Relaxed structures from a DFT study of interstitial O in amorphous In-Ga-Zn oxide (In:Ga:Zn = 1:3:6)

They can include metastable forms and reference structures, such as a clean host or a free molecule. Learned potentials proposed many of the starting structures, and made any amorphous part.

A periodic cell (Ga21In7O85Zn42), relaxed in r2SCAN:
155
Lattice="12.5908 0 0 0 12.5908 0 0 0 12.5908" pbc="T T T"
O 7.346 7.132 0.064
Zn 1.438 0.436 0.248
O 2.627 7.654 0.213
Zn 9.602 3.821 0.307
Ga 1.354 6.373 0.409
O 11.378 4.539 0.556
O 10.765 9.182 0.692
Zn 0.458 3.539 0.811
O 2.015 4.745 0.866
Zn 10.821 7.133 0.978
Ga 9.464 0.76 1.121
Ga 11.762 10.709 1.09
O 7.69 0.232 1.213
Zn 9.002 10.102 1.301
Zn 4.662 10.975 1.412
O 10.262 11.732 1.397
O 5.335 9.077 1.541
O 4.211 2.344 1.617
Ga 6.307 3.212 1.581
O 8.181 4.056 1.674
O 5.565 4.918 1.805
In 7.451 6.069 1.757
O 0.09 6.849 1.804
O 2.871 10.331 1.776
Zn 3.471 4.125 1.865
In 3.371 8.371 2.003
O 9.36 6.85 2.205
O 1.816 0.343 2.27
O 0.106 10.355 2.642
O 9.684 1.641 2.736
O 0.845 3.33 2.811
Zn 6.759 0.472 2.898
O 5.006 12.182 2.874
Zn 3.67 1.088 2.958
Zn 12.551 5.124 2.994
O 8.118 9.993 3.032
Ga 1.761 11.131 2.977
Zn 0.611 1.52 3.191
O 6.616 2.381 3.194
Zn 9.335 3.514 3.199
O 3.419 6.736 3.197
Zn 12.58 8.446 3.173
Zn 6.452 8.965 3.183
O 10.795 4.734 3.649
Zn 4.974 5.693 3.555
O 6.684 6.976 3.575
Ga 10.06 6.407 3.818
O 3.775 4.02 3.877
Ga 10.23 0.785 4.203
O 1.617 8.513 4.239
O 11.151 7.781 4.338
O 11.986 1.019 4.488
Zn 1.989 3.747 4.492
Ga 8.359 10.867 4.605
Ga 2.304 6.891 4.68
O 5.395 9.584 4.664
O 2.498 11.216 4.656
O 7.346 12.438 4.685
In 5.391 2.938 4.769
O 1.029 5.528 4.753
O 4.165 1.187 4.929
In 4.627 11.514 4.852
O 10.022 11.725 4.991
O 8.947 3.149 5.18
Ga 7.215 6.293 5.233
O 5.887 4.991 5.291
O 9.006 5.959 5.277
O 9.322 1.782 5.605
Zn 1.661 9.821 5.755
O 1.575 2.618 5.942
Zn 12.314 2.146 6.05
O 12.308 10.109 5.991
O 7.954 9.925 6.1
Ga 7.684 0.922 6.168
O 3.25 6.691 6.227
Zn 9.852 4.474 6.323
In 11.242 8.362 6.308
Zn 6.152 9.001 6.326
Ga 11.368 11.609 6.341
O 6.435 2.222 6.462
Zn 0.293 5.501 6.616
Zn 4.563 5.282 6.691
O 11.617 3.854 6.794
O 7.009 7.212 6.784
O 5.081 11.805 6.878
O 12.19 0.452 7.114
In 4.136 1.188 7.117
O 12.563 7.252 7.344
O 4.018 3.431 7.371
O 2.272 9.252 7.531
Zn 2.1 3.342 7.619
O 9.637 8.298 7.654
Ga 8.825 10.005 7.702
O 8.065 0.135 7.762
Ga 3.485 7.666 7.829
O 4.879 8.908 7.776
O 10.375 11.011 7.837
O 2.649 12.484 7.874
Ga 8.415 6.929 7.984
Zn 3.637 10.702 7.972
O 9.199 5.233 8.07
Ga 0.98 0.367 8.345
O 1.104 4.874 8.349
Zn 6.498 2.833 8.359
O 4.496 6.104 8.447
Zn 12.212 3.51 8.636
Zn 0.834 8.367 8.685
In 6.312 12.148 8.76
O 5.286 1.395 8.908
O 1.061 2.127 8.973
O 7.505 10.129 8.97
Zn 4.283 4.164 9.269
O 8.199 2.715 9.357
Zn 8.839 0.926 9.478
O 2.434 7.349 9.473
Zn 5.803 9.214 9.461
Ga 11.077 11.58 9.495
O 0.344 11.669 9.535
Ga 9.293 4.171 9.58
O 7.666 7.194 9.627
O 4.847 10.977 9.593
O 6.119 4.378 9.681
Zn 5.895 6.42 9.748
O 10.678 0.732 9.828
Ga 1.827 5.625 9.9
O 11.048 3.783 10.113
O 0.112 9.005 10.343
O 2.804 4.13 10.425
O 10.25 10.404 10.61
O 7.583 12.415 10.62
Zn 8.387 10.498 10.671
Zn 1.947 2.416 10.762
O 5.177 8.056 10.862
Ga 0.935 10.524 10.92
O 2.692 10.225 11.049
Zn 3.805 11.796 10.961
Zn 7.057 3.445 11.081
Zn 3.226 8.357 11.076
Zn 11.345 1.888 11.214
Zn 11.022 8.741 11.224
O 8.655 4.645 11.279
O 0.682 6.018 11.286
Zn 8.54 6.658 11.271
Zn 11.49 5.305 11.35
O 2.93 0.881 11.57
O 10.434 6.953 11.602
O 0.481 2.062 12.119
Ga 6.947 12.074 12.318
O 9.828 1.943 12.413
Zn 6.223 8.635 12.435
O 7.561 10.238 12.433
O 0.325 11.437 12.435
Zn 4.543 1.513 12.493
O 6.242 2.502 12.462
O 5.128 12.107 12.486

A periodic cell (Ga21In7O85Zn42), relaxed in HSE06:
155
Lattice="12.5908 0 0 0 12.5908 0 0 0 12.5908" pbc="T T T"
O 7.334 7.101 0.063
Zn 1.441 0.434 0.245
O 2.634 7.636 0.204
Zn 9.599 3.819 0.304
Ga 1.348 6.372 0.41
O 11.378 4.533 0.544
O 10.773 9.19 0.69
Zn 0.458 3.54 0.807
O 2.009 4.755 0.886
Zn 10.814 7.143 0.977
Ga 9.463 0.756 1.134
Ga 11.769 10.709 1.086
O 7.693 0.221 1.211
Zn 9.012 10.115 1.309
Zn 4.672 10.971 1.433
O 10.276 11.736 1.388
O 5.355 9.073 1.537
O 4.194 2.332 1.62
Ga 6.321 3.227 1.583
O 8.183 4.064 1.685
O 5.569 4.922 1.806
In 7.453 6.068 1.762
O 0.086 6.853 1.796
O 2.89 10.303 1.8
Zn 3.479 4.114 1.855
In 3.41 8.353 1.96
O 9.353 6.85 2.204
O 1.812 0.325 2.276
O 0.114 10.349 2.631
O 9.673 1.627 2.75
O 0.838 3.32 2.809
Zn 6.76 0.475 2.903
O 5.009 12.177 2.895
Zn 3.67 1.077 2.963
Zn 12.555 5.123 2.999
O 8.132 9.993 3.044
Ga 1.766 11.113 2.975
Zn 0.606 1.509 3.186
O 6.593 2.383 3.188
Zn 9.35 3.509 3.202
O 3.433 6.783 3.22
Zn 12.569 8.443 3.18
Zn 6.465 8.961 3.192
O 10.793 4.75 3.634
Zn 4.968 5.697 3.551
O 6.692 6.967 3.572
Ga 10.048 6.411 3.817
O 3.777 4.026 3.873
Ga 10.223 0.784 4.219
O 11.123 7.787 4.344
O 1.568 8.504 4.286
O 11.973 1.037 4.483
Zn 1.985 3.757 4.483
Ga 8.368 10.869 4.612
Ga 2.302 6.906 4.686
O 5.413 9.6 4.666
O 2.499 11.203 4.653
O 7.38 12.45 4.679
In 5.384 2.943 4.76
O 1.037 5.535 4.752
O 4.167 1.197 4.936
In 4.61 11.502 4.854
O 10.033 11.721 4.994
O 8.967 3.128 5.184
Ga 7.209 6.28 5.231
O 5.874 4.993 5.29
O 8.993 5.936 5.261
O 9.314 1.79 5.604
Zn 1.639 9.825 5.767
O 1.57 2.632 5.935
Zn 12.318 2.147 6.049
O 12.288 10.106 6.029
O 7.96 9.941 6.109
Ga 7.676 0.932 6.163
O 3.24 6.693 6.232
Zn 9.845 4.47 6.33
In 11.244 8.353 6.304
Zn 6.161 9.005 6.327
O 6.44 2.241 6.441
Ga 11.352 11.607 6.359
Zn 0.296 5.499 6.617
Zn 4.542 5.276 6.689
O 11.615 3.858 6.796
O 7.027 7.214 6.769
O 5.074 11.809 6.864
O 12.192 0.446 7.11
In 4.141 1.185 7.108
O 12.544 7.247 7.348
O 4.009 3.423 7.379
O 2.28 9.255 7.537
Zn 2.092 3.332 7.62
O 9.638 8.298 7.636
Ga 8.828 9.999 7.706
O 8.043 0.154 7.76
Ga 3.489 7.667 7.827
O 4.881 8.905 7.771
O 10.356 11.03 7.85
O 2.646 12.501 7.859
Ga 8.419 6.929 7.979
Zn 3.635 10.711 7.969
O 9.193 5.232 8.072
Ga 0.979 0.368 8.339
Zn 6.498 2.833 8.349
O 1.105 4.872 8.351
O 4.501 6.108 8.442
Zn 12.21 3.519 8.637
Zn 0.84 8.359 8.678
In 6.31 12.152 8.752
O 5.292 1.388 8.879
O 1.055 2.123 8.971
O 7.51 10.133 8.97
Zn 4.277 4.176 9.263
O 8.196 2.72 9.355
Zn 8.831 0.929 9.472
O 2.437 7.337 9.467
Zn 5.795 9.23 9.451
Ga 11.078 11.586 9.501
O 0.343 11.678 9.536
Ga 9.289 4.17 9.579
O 7.674 7.182 9.619
O 4.848 10.994 9.581
O 6.109 4.373 9.68
Zn 5.898 6.421 9.745
O 10.667 0.728 9.84
Ga 1.824 5.62 9.9
O 11.041 3.792 10.107
O 0.119 9.013 10.335
O 2.798 4.129 10.421
O 10.254 10.402 10.601
O 7.572 12.414 10.62
Zn 8.394 10.515 10.665
Zn 1.949 2.405 10.758
O 5.186 8.07 10.857
Ga 0.938 10.527 10.912
O 2.691 10.223 11.046
Zn 3.814 11.785 10.975
Zn 7.05 3.45 11.077
Zn 3.228 8.352 11.066
Zn 11.338 1.89 11.222
Zn 11.034 8.746 11.222
O 8.655 4.64 11.274
Zn 11.488 5.314 11.349
O 0.687 6.015 11.287
Zn 8.54 6.65 11.271
O 2.94 0.878 11.574
O 10.432 6.96 11.602
O 0.485 2.058 12.12
Ga 6.953 12.064 12.319
O 9.836 1.938 12.436
Zn 6.245 8.625 12.431
O 7.573 10.238 12.429
O 0.336 11.427 12.434
Zn 4.553 1.505 12.508
O 6.24 2.518 12.473
O 5.137 12.096 12.496

A periodic cell (Ga21In7O85Zn42, charge -1, net moment 1 μB), relaxed in r2SCAN:
155
Lattice="12.5908 0 0 0 12.5908 0 0 0 12.5908" pbc="T T T"
O 7.577 7.352 0.14
O 2.712 7.36 0.206
Zn 1.375 0.422 0.298
O 10.971 4.397 0.574
Ga 1.196 6.377 0.556
O 10.629 9.295 0.654
Zn 0.011 3.389 0.784
Zn 10.721 7.321 0.999
O 7.785 0.311 1.233
Ga 9.634 0.846 1.196
Ga 11.736 10.716 1.159
Zn 8.921 10.291 1.309
Ga 6.37 3.34 1.536
O 8.199 4.072 1.463
O 1.351 4.735 1.451
O 5.398 9.072 1.542
Zn 4.68 10.96 1.456
O 10.273 11.767 1.484
O 11.824 1.692 1.562
O 3.993 2.345 1.633
In 7.542 6.123 1.743
O 12.576 7.212 1.661
O 5.704 5.05 1.77
O 2.912 10.198 1.797
In 3.484 8.253 1.913
Zn 2.861 3.729 2.222
O 1.86 0.203 2.258
O 9.492 6.637 2.29
Zn 9.97 3.78 2.355
O 0.106 10.32 2.681
O 9.667 1.851 2.771
Zn 6.796 0.526 2.884
O 5.039 12.192 2.893
Zn 3.607 1.031 2.983
Zn 0.441 1.325 3.047
Ga 1.793 11.034 2.976
O 6.533 2.424 3.1
O 8.088 10.153 3.063
O 3.394 6.737 3.243
Zn 12.577 8.413 3.222
Zn 6.516 8.998 3.222
Zn 0.369 4.686 3.294
O 1.352 2.972 3.375
Zn 4.959 5.645 3.463
O 6.781 7.039 3.547
O 11.103 4.606 3.657
Ga 10.238 6.222 3.891
O 3.817 4.056 3.986
Ga 10.179 1.174 4.382
O 11.162 7.688 4.433
O 1.487 8.421 4.441
O 11.978 1.085 4.593
Ga 8.361 11.056 4.629
O 7.374 0.053 4.728
O 5.402 9.589 4.671
O 2.531 11.156 4.661
In 5.451 2.955 4.756
Ga 2.328 6.858 4.761
O 4.166 1.229 4.927
In 4.655 11.519 4.859
Zn 2.289 3.523 5.01
O 1.205 5.37 4.995
O 9.983 11.966 4.984
O 9.014 5.544 5.119
Ga 7.311 6.23 5.132
O 5.906 5.044 5.239
O 9.362 2.175 5.715
Zn 1.663 9.827 5.813
O 12.306 10.201 5.937
Zn 12.517 2.104 6.119
O 7.953 10.005 6.064
Ga 7.849 1.171 6.186
Zn 9.797 4.064 6.215
O 3.337 6.772 6.263
In 11.31 8.442 6.335
Zn 6.19 8.975 6.303
Ga 11.345 11.711 6.255
O 1.844 2.326 6.402
O 6.566 2.451 6.426
Zn 4.651 5.372 6.679
Zn 0.241 5.511 6.729
O 7.137 7.215 6.654
O 11.685 3.795 6.786
O 4.955 11.844 6.881
In 3.868 1.219 7.064
O 12.185 0.448 7.188
O 4.022 3.598 7.416
O 12.552 7.276 7.418
O 9.65 8.304 7.603
O 2.26 9.247 7.618
O 8.028 0.227 7.742
Ga 8.813 10.007 7.671
O 10.371 11.005 7.749
O 4.911 8.946 7.773
O 9.183 5.15 7.912
Ga 8.479 6.888 7.898
Ga 3.498 7.715 7.868
Zn 2.139 3.421 7.954
Zn 3.619 10.718 8.008
O 2.584 12.433 8.003
Zn 6.331 2.911 8.297
Ga 0.932 0.358 8.446
O 0.99 4.884 8.498
O 4.552 6.219 8.461
Zn 12.116 3.46 8.678
In 6.238 12.234 8.657
O 5.145 1.441 8.774
Zn 0.833 8.353 8.77
O 7.488 10.192 8.927
O 0.975 2.112 9.112
O 8.064 2.72 9.348
Zn 4.23 4.377 9.296
Ga 11.039 11.57 9.41
Zn 8.784 0.955 9.476
Ga 9.177 4.176 9.466
O 7.734 7.205 9.538
Zn 5.803 9.287 9.467
O 2.411 7.302 9.56
O 4.848 11.028 9.611
O 0.298 11.626 9.6
O 10.643 0.729 9.718
O 6.071 4.448 9.657
Zn 5.96 6.496 9.741
Ga 1.726 5.63 10.039
O 10.91 3.798 10.112
O 0.112 8.956 10.439
O 2.78 4.143 10.474
O 10.175 10.399 10.499
Zn 8.322 10.622 10.641
O 7.481 12.502 10.588
Zn 1.985 2.384 10.8
O 5.237 8.098 10.888
Zn 6.905 3.402 11.002
Ga 0.928 10.495 10.98
Zn 3.811 11.761 11.025
O 8.486 4.741 11.104
Zn 3.251 8.296 11.133
O 2.695 10.169 11.121
Zn 11.311 1.783 11.162
Zn 8.539 6.74 11.229
Zn 10.959 8.809 11.238
Zn 11.326 5.29 11.418
O 0.598 5.816 11.466
O 2.887 0.835 11.608
O 10.425 6.993 11.609
O 0.449 2.053 12.018
O 9.679 1.773 12.218
Ga 6.96 12.233 12.342
Zn 6.312 8.726 12.432
O 7.537 10.375 12.419
O 6.154 2.528 12.466
Zn 9.282 3.622 12.466
O 0.302 11.404 12.478
O 5.129 12.148 12.547
Zn 4.469 1.511 12.581

A periodic cell (Ga21In7O85Zn42, charge -1, net moment 1 μB), relaxed in HSE06:
155
Lattice="12.5908 0 0 0 12.5908 0 0 0 12.5908" pbc="T T T"
Zn 4.479 1.512 0.002
O 7.559 7.319 0.133
O 2.72 7.358 0.21
Zn 1.397 0.42 0.297
O 10.984 4.396 0.568
Ga 1.2 6.383 0.558
O 10.638 9.304 0.651
Zn 0.038 3.416 0.769
Zn 10.726 7.328 0.995
O 7.763 0.294 1.235
Ga 9.592 0.837 1.208
Ga 11.738 10.723 1.154
Zn 8.931 10.291 1.313
Ga 6.404 3.357 1.536
O 8.217 4.083 1.474
O 1.361 4.754 1.463
O 5.405 9.069 1.543
Zn 4.679 10.955 1.474
O 10.276 11.774 1.461
O 11.852 1.703 1.575
O 3.934 2.317 1.627
O 12.583 7.226 1.649
In 7.553 6.126 1.749
O 5.724 5.053 1.779
O 2.92 10.176 1.819
In 3.507 8.243 1.896
Zn 2.867 3.735 2.234
O 1.855 0.184 2.267
O 9.49 6.653 2.286
Zn 9.99 3.763 2.356
O 0.104 10.32 2.674
O 9.678 1.84 2.771
Zn 6.779 0.528 2.897
O 5.03 12.18 2.919
Zn 3.604 1.023 2.995
Ga 1.79 11.019 2.974
Zn 0.473 1.325 3.077
O 6.503 2.424 3.088
O 8.102 10.15 3.071
Zn 12.568 8.415 3.223
Zn 6.528 8.996 3.228
Zn 0.38 4.695 3.313
O 3.415 6.77 3.257
O 1.357 2.985 3.384
Zn 4.971 5.656 3.467
O 6.798 7.033 3.547
O 11.109 4.628 3.64
Ga 10.229 6.228 3.882
O 3.83 4.064 3.991
Ga 10.182 1.167 4.383
O 11.143 7.691 4.434
O 1.462 8.406 4.457
O 11.975 1.098 4.596
Ga 8.373 11.058 4.632
O 7.411 0.064 4.72
O 5.415 9.593 4.673
O 2.523 11.139 4.659
In 5.454 2.963 4.752
Ga 2.336 6.867 4.763
O 4.17 1.244 4.934
In 4.63 11.493 4.862
Zn 2.3 3.526 5.014
O 1.223 5.377 5.005
O 9.999 11.958 4.981
O 9.015 5.539 5.11
Ga 7.316 6.224 5.133
O 5.909 5.05 5.241
O 9.37 2.168 5.713
Zn 1.638 9.819 5.817
O 12.283 10.187 5.966
Zn 12.515 2.097 6.129
O 7.961 10.017 6.067
Ga 7.851 1.182 6.178
Zn 9.796 4.061 6.218
O 3.341 6.786 6.262
In 11.305 8.424 6.328
Zn 6.199 8.977 6.306
Ga 11.333 11.702 6.27
O 1.845 2.325 6.403
O 6.585 2.476 6.402
O 7.157 7.218 6.645
Zn 4.639 5.375 6.675
Zn 0.246 5.508 6.737
O 11.685 3.795 6.792
O 4.942 11.843 6.864
In 3.854 1.212 7.047
O 12.182 0.435 7.192
O 4.006 3.61 7.413
O 12.533 7.273 7.421
O 9.651 8.305 7.589
O 2.265 9.245 7.619
O 8.004 0.248 7.739
Ga 8.815 10.002 7.672
O 4.912 8.951 7.77
O 10.352 11.022 7.761
O 9.175 5.149 7.914
Ga 8.484 6.888 7.897
Ga 3.504 7.721 7.865
Zn 2.13 3.407 7.964
Zn 3.615 10.725 8.007
O 2.574 12.439 7.986
Zn 6.335 2.91 8.281
Ga 0.928 0.356 8.444
O 0.987 4.882 8.505
O 4.557 6.232 8.458
In 6.228 12.243 8.637
O 5.141 1.44 8.726
Zn 12.112 3.466 8.687
Zn 0.838 8.343 8.765
O 7.492 10.194 8.922
O 0.968 2.105 9.11
O 8.06 2.724 9.347
Zn 4.231 4.389 9.279
Ga 11.038 11.574 9.415
Zn 8.772 0.958 9.474
Ga 9.168 4.178 9.466
O 7.743 7.193 9.534
Zn 5.795 9.308 9.459
O 6.066 4.448 9.647
O 2.412 7.292 9.558
O 4.849 11.051 9.599
O 0.294 11.634 9.605
O 10.628 0.721 9.742
Zn 5.963 6.501 9.738
Ga 1.728 5.624 10.039
O 10.899 3.817 10.107
O 0.118 8.966 10.431
O 2.777 4.136 10.453
O 10.175 10.395 10.489
Zn 8.326 10.633 10.631
O 7.469 12.499 10.59
Zn 1.978 2.377 10.802
O 5.241 8.114 10.88
Zn 6.895 3.414 10.996
Ga 0.93 10.498 10.976
Zn 3.817 11.755 11.033
O 8.482 4.732 11.106
Zn 3.251 8.293 11.127
O 2.693 10.169 11.116
Zn 11.307 1.756 11.195
Zn 8.543 6.73 11.23
Zn 10.969 8.814 11.235
Zn 11.333 5.3 11.412
O 0.611 5.811 11.472
O 2.901 0.836 11.605
O 10.426 6.998 11.606
O 0.452 2.047 12.032
O 9.679 1.777 12.248
Ga 6.955 12.209 12.339
Zn 6.321 8.713 12.435
O 7.546 10.367 12.413
O 6.149 2.554 12.476
Zn 9.298 3.633 12.469
O 0.314 11.399 12.48
O 5.13 12.137 12.558

A periodic cell (Ga21In7O85Zn42, charge -2), relaxed in r2SCAN:
155
Lattice="12.5908 0 0 0 12.5908 0 0 0 12.5908" pbc="T T T"
O 7.534 7.278 0.106
O 2.734 7.38 0.221
Zn 1.419 0.463 0.298
O 11.078 4.693 0.44
Ga 1.21 6.382 0.533
O 10.639 9.309 0.657
Zn 12.492 3.425 0.759
Zn 10.761 7.252 0.925
O 7.855 0.236 1.206
Ga 11.77 10.706 1.154
Ga 9.738 0.947 1.285
Zn 8.954 10.402 1.321
O 1.328 4.754 1.44
O 3.743 2.234 1.546
Ga 6.534 3.342 1.538
O 5.393 9.09 1.54
Zn 4.701 10.99 1.467
O 10.367 11.833 1.477
O 8.336 4.044 1.586
O 0.011 7.251 1.623
O 11.427 2.098 1.791
O 5.803 5.024 1.754
In 7.617 6.122 1.761
O 2.914 10.256 1.807
In 3.463 8.302 1.933
Zn 2.779 3.686 2.194
O 1.716 0.233 2.279
O 9.508 6.77 2.293
Zn 10.026 3.407 2.572
O 0.106 10.295 2.695
Zn 6.936 0.538 2.887
Zn 0.25 1.408 2.948
O 5.07 12.229 2.887
Zn 3.567 1.005 2.981
O 9.192 1.605 2.995
Ga 1.763 11.07 2.984
O 6.389 2.377 3.054
O 8.093 10.176 3.066
O 3.437 6.759 3.239
Zn 12.576 8.391 3.218
Zn 6.529 8.997 3.2
Zn 0.338 4.696 3.263
O 1.28 2.97 3.386
Zn 4.954 5.6 3.392
O 6.796 7.044 3.534
O 11.076 4.585 3.651
O 3.79 4.034 3.931
Ga 10.221 6.196 3.854
O 1.518 8.417 4.411
Ga 10.111 1.083 4.457
O 11.204 7.613 4.451
O 11.914 1.028 4.59
Ga 2.349 6.849 4.742
O 5.427 9.6 4.661
Ga 8.317 11.027 4.666
O 2.553 11.163 4.652
O 7.3 0.007 4.794
In 5.413 2.941 4.75
In 4.7 11.543 4.843
O 4.139 1.221 4.93
Zn 2.264 3.511 4.977
O 1.208 5.378 4.966
O 8.997 5.516 5.096
Ga 7.297 6.208 5.108
O 9.943 11.891 5.069
O 5.883 5.027 5.2
O 9.361 2.138 5.813
Zn 1.681 9.824 5.787
O 12.315 10.171 5.949
Zn 12.509 2.078 6.072
O 7.942 9.963 6.096
Ga 7.819 1.156 6.216
Zn 9.791 4.049 6.223
O 3.343 6.76 6.256
In 11.315 8.409 6.333
Zn 6.184 8.951 6.294
Ga 11.356 11.679 6.281
O 1.83 2.321 6.38
O 6.538 2.444 6.427
O 7.12 7.18 6.638
Zn 4.66 5.36 6.667
Zn 0.254 5.508 6.704
O 11.696 3.791 6.753
O 4.963 11.836 6.882
In 3.877 1.211 7.065
O 12.193 0.433 7.191
O 4.027 3.577 7.393
O 12.567 7.266 7.428
O 9.65 8.278 7.599
O 2.277 9.247 7.591
Ga 8.827 9.987 7.689
O 8.021 0.213 7.769
O 4.926 8.923 7.773
O 10.386 10.985 7.787
Zn 2.143 3.41 7.928
O 9.166 5.135 7.908
Ga 8.46 6.869 7.885
Ga 3.512 7.7 7.862
Zn 3.629 10.707 7.994
O 2.594 12.426 7.998
Zn 6.353 2.895 8.314
Ga 0.948 0.369 8.442
O 1.017 4.888 8.467
O 4.562 6.183 8.454
Zn 12.132 3.441 8.639
In 6.237 12.219 8.673
O 5.151 1.435 8.78
Zn 0.85 8.372 8.76
O 7.507 10.166 8.947
O 0.994 2.121 9.091
O 8.079 2.719 9.348
Zn 4.252 4.321 9.281
Ga 11.054 11.611 9.427
Zn 8.788 0.952 9.496
Ga 9.191 4.175 9.478
O 7.709 7.189 9.519
O 2.447 7.326 9.531
Zn 5.821 9.26 9.467
O 4.853 11.001 9.604
O 0.311 11.658 9.613
O 10.653 0.771 9.732
O 6.078 4.42 9.697
Zn 5.945 6.462 9.77
Ga 1.781 5.639 9.991
O 10.94 3.841 10.059
O 0.115 8.993 10.412
O 2.793 4.138 10.457
O 10.19 10.477 10.545
O 7.479 12.496 10.583
Zn 8.329 10.612 10.653
Zn 1.958 2.398 10.818
O 5.244 8.08 10.89
Zn 6.969 3.391 11.038
Ga 0.948 10.513 10.979
Zn 3.819 11.763 11.011
O 8.51 4.727 11.13
Zn 3.265 8.297 11.141
O 2.711 10.164 11.108
Zn 11.298 1.795 11.216
Zn 11.402 5.398 11.25
Zn 8.543 6.737 11.202
Zn 10.969 8.876 11.25
O 0.665 5.914 11.4
O 10.421 7.06 11.512
O 2.902 0.831 11.566
O 0.446 2.063 12.039
O 9.662 1.866 12.262
Ga 6.978 12.22 12.342
Zn 6.325 8.708 12.448
O 7.548 10.349 12.419
O 6.19 2.523 12.501
O 0.347 11.41 12.487
O 5.144 12.146 12.528
Zn 4.497 1.509 12.574
Zn 9.454 3.77 12.563

A periodic cell (Ga21In7O85Zn42, charge -2), relaxed in HSE06:
155
Lattice="12.5908 0 0 0 12.5908 0 0 0 12.5908" pbc="T T T"
O 7.519 7.249 0.104
O 2.736 7.372 0.223
Zn 1.427 0.461 0.297
O 11.082 4.674 0.428
Ga 1.208 6.378 0.534
O 10.648 9.319 0.654
Zn 12.499 3.419 0.755
Zn 10.76 7.273 0.928
O 7.854 0.223 1.213
Ga 11.775 10.71 1.151
Ga 9.739 0.946 1.296
Zn 8.959 10.415 1.33
O 1.331 4.757 1.443
O 3.717 2.217 1.547
Ga 6.55 3.351 1.542
O 5.4 9.085 1.542
Zn 4.704 10.985 1.485
O 10.377 11.837 1.47
O 8.343 4.051 1.586
O 0.015 7.257 1.614
O 11.437 2.097 1.792
O 5.816 5.026 1.766
In 7.621 6.12 1.764
O 2.925 10.233 1.827
In 3.484 8.29 1.91
Zn 2.783 3.686 2.197
O 1.71 0.219 2.284
O 9.505 6.765 2.286
Zn 10.046 3.409 2.565
O 0.11 10.291 2.687
Zn 6.926 0.539 2.893
O 5.061 12.221 2.91
Zn 3.56 1 2.989
Zn 0.252 1.409 2.961
O 9.208 1.611 2.996
O 6.382 2.38 3.047
Ga 1.763 11.059 2.979
O 8.105 10.174 3.079
O 3.452 6.789 3.25
Zn 12.568 8.389 3.217
Zn 6.538 8.994 3.21
Zn 0.347 4.693 3.276
O 1.287 2.971 3.386
Zn 4.958 5.607 3.397
O 6.815 7.039 3.534
O 11.082 4.603 3.64
Ga 10.212 6.198 3.847
O 3.801 4.035 3.932
O 11.178 7.622 4.447
O 1.487 8.399 4.433
Ga 10.107 1.08 4.464
O 11.904 1.045 4.593
O 2.546 11.147 4.648
In 5.418 2.944 4.741
Ga 2.354 6.855 4.744
O 5.44 9.608 4.666
Ga 8.326 11.028 4.673
O 7.33 0.014 4.79
In 4.674 11.523 4.846
O 4.141 1.236 4.937
Zn 2.271 3.508 4.974
O 1.225 5.379 4.971
O 8.996 5.51 5.086
Ga 7.3 6.201 5.108
O 9.954 11.886 5.068
O 5.883 5.03 5.2
O 9.359 2.132 5.816
Zn 1.657 9.816 5.788
O 12.293 10.158 5.976
Zn 12.509 2.071 6.081
O 7.949 9.974 6.104
Ga 7.813 1.163 6.212
Zn 9.788 4.045 6.225
O 3.344 6.77 6.256
In 11.309 8.392 6.324
Zn 6.193 8.955 6.298
Ga 11.342 11.668 6.297
O 1.831 2.322 6.382
O 6.546 2.462 6.407
O 7.138 7.182 6.628
Zn 4.644 5.359 6.664
Zn 0.258 5.504 6.706
O 11.695 3.791 6.756
O 4.951 11.838 6.868
In 3.869 1.208 7.051
O 12.191 0.419 7.19
O 4.013 3.585 7.399
O 12.549 7.263 7.425
O 9.651 8.277 7.585
O 2.282 9.247 7.591
Ga 8.828 9.98 7.695
O 7.994 0.23 7.769
O 4.926 8.926 7.771
O 10.368 10.998 7.798
Zn 2.135 3.399 7.938
O 9.158 5.133 7.907
Ga 8.465 6.868 7.881
Ga 3.517 7.706 7.858
Zn 3.623 10.717 7.991
O 2.586 12.438 7.982
Zn 6.353 2.895 8.301
Ga 0.944 0.368 8.438
O 4.566 6.196 8.45
O 1.015 4.887 8.469
Zn 12.128 3.453 8.644
O 5.147 1.434 8.742
Zn 0.854 8.363 8.75
In 6.225 12.229 8.661
O 7.51 10.165 8.948
O 0.985 2.116 9.089
O 8.073 2.724 9.347
Zn 4.251 4.339 9.273
Ga 11.053 11.611 9.432
Zn 8.774 0.955 9.494
Ga 9.181 4.177 9.476
O 7.721 7.175 9.514
O 2.447 7.316 9.526
Zn 5.81 9.281 9.461
O 4.851 11.023 9.594
O 0.308 11.667 9.616
O 10.637 0.76 9.745
O 6.072 4.423 9.69
Zn 5.95 6.47 9.763
O 10.928 3.859 10.049
Ga 1.777 5.635 9.989
O 2.787 4.135 10.439
O 0.12 9.004 10.399
O 10.19 10.469 10.534
Zn 8.333 10.626 10.648
O 7.468 12.494 10.587
Zn 1.956 2.388 10.815
O 5.248 8.096 10.885
Zn 6.957 3.403 11.033
Ga 0.95 10.516 10.974
Zn 3.828 11.755 11.028
O 8.508 4.721 11.127
Zn 3.264 8.291 11.135
O 2.709 10.164 11.107
Zn 11.292 1.773 11.23
Zn 8.547 6.729 11.206
Zn 10.98 8.878 11.245
Zn 11.402 5.405 11.254
O 0.671 5.914 11.4
O 10.42 7.066 11.517
O 2.914 0.832 11.569
O 0.447 2.054 12.037
O 9.665 1.861 12.279
Ga 6.983 12.209 12.348
O 7.556 10.347 12.418
O 6.187 2.544 12.508
Zn 6.337 8.699 12.451
O 0.355 11.401 12.486
O 5.152 12.14 12.542
Zn 4.505 1.509 12.588
Zn 9.453 3.767 12.557
